Relaxed point defects in TaFeCo (Imma)

Each is one defect in a periodic cell, named by the atoms that it adds and removes. Nearby atoms may have rearranged, and its site needn't be the most stable one. Unless it was free, the lattice is the bulk crystal's, which may come from another functional.

Cu in place of one Ta atom (Co16CuFe16Ta15, net moment 54.3 μB), relaxed in r2SCAN:
48
Lattice="0 -9.5075 0 -4.941 4.7537 6.6738 -4.941 -4.7537 -6.6738" pbc="T T T"
Cu -4.937 -13.07 -5.829
Ta -4.936 -8.317 -5.834
Co -6.148 -10.719 -5.02
Co -3.724 -10.72 -5.021
Co -6.148 -5.914 -5.02
Co -3.724 -5.914 -5.021
Fe -4.936 -9.51 -3.33
Fe -4.936 -7.123 -3.33
Fe -4.936 -4.739 -3.331
Fe -4.936 -2.386 -3.331
Ta -7.413 -10.719 -2.475
Ta -2.457 -10.721 -2.476
Ta -7.414 -5.913 -2.475
Ta -2.457 -5.912 -2.476
Co -6.182 -8.316 -1.676
Co -3.689 -8.316 -1.677
Co -8.65 -3.563 -1.656
Co -6.176 -3.562 -1.658
Co -3.696 -3.562 -1.658
Ta -4.935 -5.941 -0.83
Ta -4.935 -1.184 -0.83
Fe -7.413 -9.502 -0.007
Fe -2.459 -9.503 -0.008
Fe -7.413 -7.129 -0.008
Fe -2.46 -7.129 -0.008
Fe -7.419 -4.755 0.005
Fe -2.453 -4.754 0.006
Fe -7.419 -2.37 0.005
Fe -2.453 -2.37 0.005
Ta -4.936 -3.562 0.836
Ta -4.935 -8.316 0.877
Co -6.187 -5.934 1.678
Co -3.685 -5.933 1.678
Co -6.187 -1.19 1.678
Co -3.685 -1.191 1.678
Ta -7.51 1.192 2.411
Ta -2.362 1.192 2.412
Ta -7.392 -3.563 2.489
Ta -2.481 -3.562 2.488
Fe -4.936 -4.755 3.329
Fe -4.936 -2.37 3.329
Fe -4.935 0.001 3.345
Fe -4.935 2.381 3.346
Co -6.154 -3.563 5.01
Co -3.718 -3.563 5.01
Co -6.162 1.191 5.018
Ta -4.936 -1.29 5.884
Ta -4.936 3.672 5.884

Cu in place of one Fe atom (Co16CuFe15Ta16, net moment 48.8 μB), relaxed in r2SCAN:
48
Lattice="0 -9.5075 0 -4.941 4.7537 6.6738 -4.941 -4.7537 -6.6738" pbc="T T T"
Ta -4.941 -13.1 -5.826
Ta -4.941 -8.334 -5.819
Co -6.174 -10.702 -5.004
Co -3.708 -10.702 -5.004
Fe -4.941 -7.146 -3.354
Fe -4.941 -11.869 -3.32
Fe -4.941 -9.507 -3.337
Cu -4.941 -4.754 -3.337
Ta -7.401 -10.7 -2.481
Ta -2.481 -10.7 -2.481
Ta -7.4 -5.933 -2.474
Ta -2.482 -5.933 -2.474
Co -8.644 -8.318 -1.667
Co -6.174 -8.313 -1.669
Co -3.708 -8.313 -1.669
Co -1.238 -8.318 -1.667
Co -8.643 -3.563 -1.669
Co -1.239 -3.563 -1.669
Co -6.172 -3.557 -1.646
Co -3.71 -3.557 -1.646
Ta -4.941 -1.173 -0.855
Ta -4.941 -5.915 -0.847
Fe -7.412 -7.131 0
Fe -2.471 -7.131 0
Fe -7.415 -4.748 0.005
Fe -2.467 -4.748 0.005
Fe -7.412 -2.377 0
Fe -2.471 -2.377 0
Fe -7.408 -0.005 -0.005
Fe -2.474 -0.005 -0.005
Ta -4.941 -8.313 0.86
Ta -4.941 -3.55 0.872
Co -8.651 -1.197 1.646
Co -1.231 -1.197 1.646
Co -6.179 -5.943 1.667
Co -3.703 -5.943 1.667
Co -6.18 -1.191 1.669
Co -3.702 -1.191 1.669
Ta -7.422 -3.561 2.481
Ta -2.46 -3.561 2.481
Ta -7.423 1.179 2.474
Ta -2.459 1.179 2.474
Fe -4.941 -4.754 3.337
Fe -4.941 -2.371 3.345
Fe -4.941 0 3.337
Fe -4.941 2.371 3.329
Ta -4.941 -1.194 5.814
Ta -4.941 3.55 5.802

Cu in place of one Co atom (Co15CuFe16Ta16, net moment 48.2 μB), relaxed in r2SCAN:
48
Lattice="0 -9.5075 0 -4.941 4.7537 6.6738 -4.941 -4.7537 -6.6738" pbc="T T T"
Ta -4.95 -13.073 -5.805
Ta -4.938 -8.319 -5.817
Fe -4.958 -11.873 -3.364
Fe -4.958 -4.765 -3.364
Fe -4.934 -9.506 -3.338
Fe -4.934 -7.132 -3.338
Ta -7.419 -10.692 -2.479
Ta -2.462 -10.684 -2.463
Ta -2.462 -5.954 -2.463
Ta -7.419 -5.946 -2.479
Co -6.172 -8.319 -1.672
Co -3.706 -8.319 -1.668
Co -1.24 -8.319 -1.665
Co -6.152 -3.565 -1.654
Cu -3.706 -3.565 -1.668
Co -1.259 -3.565 -1.682
Ta -4.949 -5.954 -0.874
Ta -4.949 -1.177 -0.874
Fe -7.404 -7.129 -0.002
Fe -2.478 -7.132 0.001
Fe -7.409 -4.751 -0.002
Fe -2.453 -4.765 0.027
Fe -7.409 -2.379 -0.002
Fe -2.453 -2.366 0.027
Fe -7.404 -0.001 -0.002
Fe -2.478 0.001 0.001
Ta -4.933 -8.319 0.871
Ta -4.941 -3.565 0.879
Co -8.644 -5.943 1.666
Co -6.176 -5.942 1.668
Co -3.709 -5.941 1.671
Co -1.235 -5.942 1.668
Co -8.644 -1.187 1.666
Co -6.176 -1.188 1.668
Co -3.709 -1.19 1.671
Co -1.235 -1.188 1.668
Ta -7.419 -3.565 2.466
Ta -2.461 -3.565 2.468
Ta -7.411 1.188 2.458
Ta -2.474 1.188 2.481
Fe -4.949 -4.755 3.339
Fe -4.949 -2.376 3.339
Fe -4.943 0.003 3.339
Fe -4.943 2.374 3.339
Co -3.706 -3.565 5.005
Co -3.706 1.188 5.005
Ta -4.933 -1.192 5.816
Ta -4.933 3.569 5.816
